Relaxed structures from a DFT study of interstitial H in amorphous In-Ga-Zn oxide (In:Ga:Zn = 5:1:6)

They can include metastable forms and reference structures, such as a clean host or a free molecule. Learned potentials proposed many of the starting structures, and made any amorphous part.

A periodic cell (Ga6HIn30O90Zn36, charge -1), relaxed in r2SCAN:
163
Lattice="12.7801 0 0 0 12.7801 0 0 0 12.7801" pbc="T T T"
Zn 11.691 1.631 0.222
Zn 1.936 5.933 0.233
Zn 8.186 7.024 0.159
O 2.223 10.248 0.204
O 12.144 9.939 0.306
Zn 9.691 4.018 0.352
O 7.245 0.008 0.482
O 5.534 9.611 0.619
O 4.167 0.002 0.686
In 11.676 6.253 0.753
Zn 4.411 8.082 0.839
O 10.857 12.73 0.918
In 8.793 1.089 1.243
O 5.383 2.798 1.155
Zn 6.812 4.092 1.293
O 0.331 2.341 1.393
In 5.686 11.626 1.382
O 0.754 5.523 1.704
O 8.452 3.071 1.781
O 8.075 7.918 1.812
In 8.6 9.874 1.76
O 10.838 4.592 1.983
Zn 2.461 10.089 2.196
O 11.194 7.533 2.339
O 1.275 8.554 2.306
In 12.117 9.384 2.353
Zn 12.641 3.952 2.704
O 4.344 7.666 2.735
Zn 1.167 1.232 2.772
Ga 5.033 2.023 2.765
O 6.63 5.309 2.759
O 10.301 10.422 2.781
O 4.198 10.66 2.774
O 7.038 10.725 2.846
O 1.831 11.889 3.033
Zn 10.745 12.361 2.973
O 3.171 1.568 3.109
O 5.705 0.334 3.198
Zn 7.807 6.739 3.223
O 9.031 0.469 3.257
In 9.375 3.942 3.422
In 1.505 6.664 3.392
In 5.597 9.2 3.388
O 2.967 5.19 3.462
O 12.37 0.284 3.644
In 4.911 5.867 3.72
In 3.75 12.383 3.884
Ga 11.018 6.713 3.965
Zn 7.389 12.33 4.03
O 0.812 2.879 4.076
O 5.026 3.215 4.154
O 9.337 5.944 4.201
O 12.449 5.605 4.284
O 12.397 10.147 4.307
In 2.848 3.342 4.386
O 6.692 7.694 4.498
Ga 0.676 11.651 4.49
O 10.794 3.033 4.723
O 7.956 3.067 4.676
Zn 10.465 9.855 4.844
Zn 12.357 1.606 5.132
O 1.861 7.569 5.245
O 11.095 8.019 5.246
O 8.579 10.341 5.202
In 9.252 1.604 5.339
O 5.13 9.806 5.37
O 1.941 10.38 5.564
O 5.001 5.343 5.735
Zn 0.485 8.928 5.651
Zn 3.349 8.973 5.734
In 6.357 3.73 5.766
O 7.728 0.11 5.903
O 3.927 12.523 5.928
O 10.482 12.761 5.859
In 7.199 9.008 5.999
In 12.014 4.494 6.056
Zn 8.814 6.131 6.073
O 0.548 12.629 6.085
O 3.02 2.714 6.292
Ga 9.172 11.57 6.457
O 12.377 2.567 6.879
O 10.792 10.269 6.91
Zn 5.134 11.194 6.872
O 1.102 4.869 7.039
O 7.515 5.071 6.978
O 10.484 5.57 7.076
O 8.661 7.847 7.069
O 3.774 7.673 7.181
In 2.146 11.749 7.191
Zn 11.821 11.947 7.165
In 4.292 1.407 7.252
Zn 5.332 6.285 7.252
O 9.138 2.251 7.436
In 1.897 6.725 7.375
In 10.799 8.065 7.36
O 6.053 2.524 7.51
O 0.248 8.204 7.522
In 1.562 2.859 7.724
O 6.372 9.796 7.715
In 7.504 0.951 7.999
O 3.586 10.43 8.044
O 2.517 0.755 8.234
Zn 11.018 2.021 8.164
O 8.66 11.799 8.207
O 5.626 12.691 8.163
In 8.966 4.276 8.276
Zn 4.835 8.791 8.411
O 11.44 0.251 8.782
Zn 7.796 7.568 8.824
O 5.923 6.97 8.882
O 0.824 11.153 8.863
O 3.561 3.016 9.138
Zn 12.664 9.456 9.086
Zn 7.361 10.704 9.082
O 10.532 3.38 9.546
O 2.675 6.326 9.515
O 10.98 8.412 9.507
O 0.74 2.276 9.586
Zn 5.573 3.047 9.644
O 8.792 6.034 9.63
O 12.481 5.768 9.685
Zn 9.868 12.346 9.683
Zn 0.285 0.111 9.827
O 7.578 3.539 9.86
In 2.749 10.198 9.948
O 8.036 9.09 9.99
Zn 4.919 12.465 9.972
O 8.407 0.816 10.051
Zn 2.648 1.509 10.08
Zn 3.06 4.471 10.274
In 10.671 6.4 10.449
O 4.497 9.004 10.379
Zn 1.067 6.873 10.471
In 12.421 3.853 10.55
O 1.193 8.951 10.558
O 6.375 11.33 10.647
O 3.149 12.095 10.609
Zn 9.116 2.512 10.669
O 5.055 4.806 10.7
In 4.497 6.901 10.666
O 5.531 1.415 10.823
In 7.111 5.34 10.844
O 10.704 11.155 10.942
In 9.783 9.304 11.146
Zn 7.126 0.247 11.382
In 6.495 9.408 11.56
O 1.65 4.485 11.652
O 6.51 7.239 11.738
H 12.447 2.414 11.751
O 0.355 12.562 11.816
O 2.688 1.678 12.015
O 11.113 4.915 11.986
O 10.035 7.462 12.183
O 9.821 2.141 12.438
O 0.436 7.271 12.378
Ga 0.924 9.058 12.445
Ga 11.659 11.619 12.438
Zn 4.644 1.698 12.538
O 3.427 6.973 12.495
O 8.388 10.005 12.536
In 2.386 12.342 12.544
Zn 1.439 2.905 12.736
O 7.998 5.045 12.731

A periodic cell (Ga6HIn30O90Zn36, charge -1), relaxed in HSE06:
163
Lattice="12.7801 0 0 0 12.7801 0 0 0 12.7801" pbc="T T T"
Zn 8.219 7.038 0.15
Zn 11.694 1.672 0.168
Zn 2.005 5.933 0.309
O 12.154 9.917 0.329
O 2.221 10.236 0.25
Zn 9.681 4.044 0.352
O 7.3 12.726 0.547
O 5.559 9.644 0.598
O 4.149 12.748 0.697
In 11.723 6.238 0.758
Zn 4.483 8.084 0.845
O 10.853 12.759 0.905
O 5.368 2.79 1.165
In 8.785 1.123 1.26
O 0.345 2.326 1.339
Zn 6.793 4.107 1.279
In 5.673 11.622 1.414
O 0.758 5.532 1.741
In 8.565 9.888 1.744
O 8.432 3.09 1.781
O 8.177 7.916 1.808
O 10.844 4.579 1.97
Zn 2.45 10.102 2.24
O 11.208 7.515 2.323
O 1.265 8.559 2.37
In 12.106 9.36 2.362
Zn 12.65 3.941 2.683
O 6.583 5.367 2.699
O 4.395 7.672 2.737
O 10.291 10.422 2.742
Zn 1.159 1.223 2.759
Ga 5.018 2.025 2.774
O 4.197 10.678 2.814
O 7.023 10.713 2.86
Zn 10.728 12.363 2.938
O 3.171 1.565 3.135
O 1.849 11.908 3.078
O 5.687 0.343 3.224
Zn 7.757 6.775 3.215
O 9.033 0.491 3.259
In 9.377 3.956 3.401
In 1.45 6.661 3.438
O 2.916 5.195 3.481
In 5.565 9.221 3.456
O 12.357 0.261 3.621
In 4.863 5.828 3.672
Ga 10.962 6.725 3.949
In 3.752 12.394 3.947
Zn 7.394 12.337 4.019
O 0.805 2.855 4.06
O 5.004 3.28 4.097
O 9.297 5.94 4.182
O 12.389 5.625 4.282
O 12.382 10.149 4.301
In 2.837 3.336 4.379
O 6.741 7.782 4.514
Ga 0.665 11.65 4.491
O 7.96 3.106 4.65
O 10.771 3.03 4.696
Zn 10.437 9.873 4.795
Zn 12.286 1.593 5.088
O 11.006 8.033 5.226
O 8.581 10.387 5.206
In 9.208 1.64 5.345
O 1.854 7.584 5.254
O 5.115 9.848 5.411
Zn 0.493 8.949 5.644
O 1.922 10.403 5.584
In 6.345 3.74 5.721
O 5.039 5.381 5.68
Zn 3.34 9.016 5.827
O 7.741 0.115 5.896
O 10.48 0.067 5.899
In 11.929 4.497 6.02
In 7.218 9.066 6.015
O 3.893 12.593 5.994
Zn 8.788 6.133 6.072
O 0.545 12.642 6.068
O 3.063 2.797 6.308
Ga 9.184 11.618 6.447
O 12.299 2.559 6.857
O 1.042 4.891 6.887
O 10.776 10.327 6.874
Zn 5.111 11.242 6.922
O 7.485 5.07 6.98
O 10.408 5.476 7.061
O 8.652 7.864 7.071
Zn 11.828 11.982 7.14
Zn 5.355 6.258 7.239
O 3.743 7.639 7.204
In 2.146 11.794 7.19
O 6.118 2.435 7.312
In 1.868 6.694 7.322
In 10.75 8.182 7.327
In 4.264 1.502 7.393
O 9.12 2.243 7.453
In 1.459 2.874 7.539
O 0.198 8.143 7.467
O 6.365 9.81 7.721
In 7.476 0.945 7.983
O 3.558 10.404 7.995
O 2.32 0.84 8.221
Zn 10.972 1.995 8.163
O 8.659 11.813 8.2
O 5.583 12.726 8.232
In 8.939 4.266 8.266
Zn 4.87 8.738 8.401
O 11.513 0.252 8.821
Zn 7.795 7.56 8.829
O 0.831 10.98 8.783
O 5.927 6.947 8.878
Zn 12.73 9.263 9.087
Zn 7.366 10.705 9.081
O 3.878 2.833 9.191
O 10.551 3.365 9.543
O 2.669 6.233 9.489
O 10.948 8.436 9.465
O 1.212 3.057 9.551
O 8.792 6.022 9.627
O 12.459 5.852 9.715
Zn 9.874 12.359 9.665
Zn 5.659 3.015 9.912
O 7.6 3.54 9.887
In 2.802 10.117 9.906
Zn 0.117 12.324 9.946
Zn 2.569 1.552 10.03
O 8.055 9.094 9.979
O 8.422 0.8 10.066
Zn 2.882 4.315 10.09
Zn 4.94 12.481 10.063
In 10.651 6.439 10.438
O 4.5 8.928 10.354
In 12.4 3.933 10.552
Zn 1.129 6.796 10.551
O 1.243 8.919 10.582
O 3.14 12.016 10.562
Zn 9.136 2.5 10.666
In 4.466 6.82 10.671
O 6.389 11.294 10.658
O 5.1 4.812 10.783
In 7.125 5.369 10.85
O 10.77 11.17 10.93
O 5.633 1.336 10.979
In 9.791 9.329 11.123
Zn 7.2 0.161 11.438
H 12.463 2.315 11.553
In 6.515 9.39 11.556
O 6.542 7.261 11.745
O 1.695 4.534 11.751
O 0.367 12.453 11.847
O 2.662 1.612 11.966
O 11.115 4.946 11.989
O 10.053 7.5 12.143
O 0.474 7.271 12.423
O 9.822 2.165 12.457
O 3.452 7.007 12.511
Ga 0.947 9.05 12.464
O 8.42 10.022 12.519
Ga 11.635 11.588 12.511
In 2.422 12.284 12.496
Zn 4.611 1.67 12.58
Zn 1.486 2.908 12.709
O 8.008 5.059 12.722
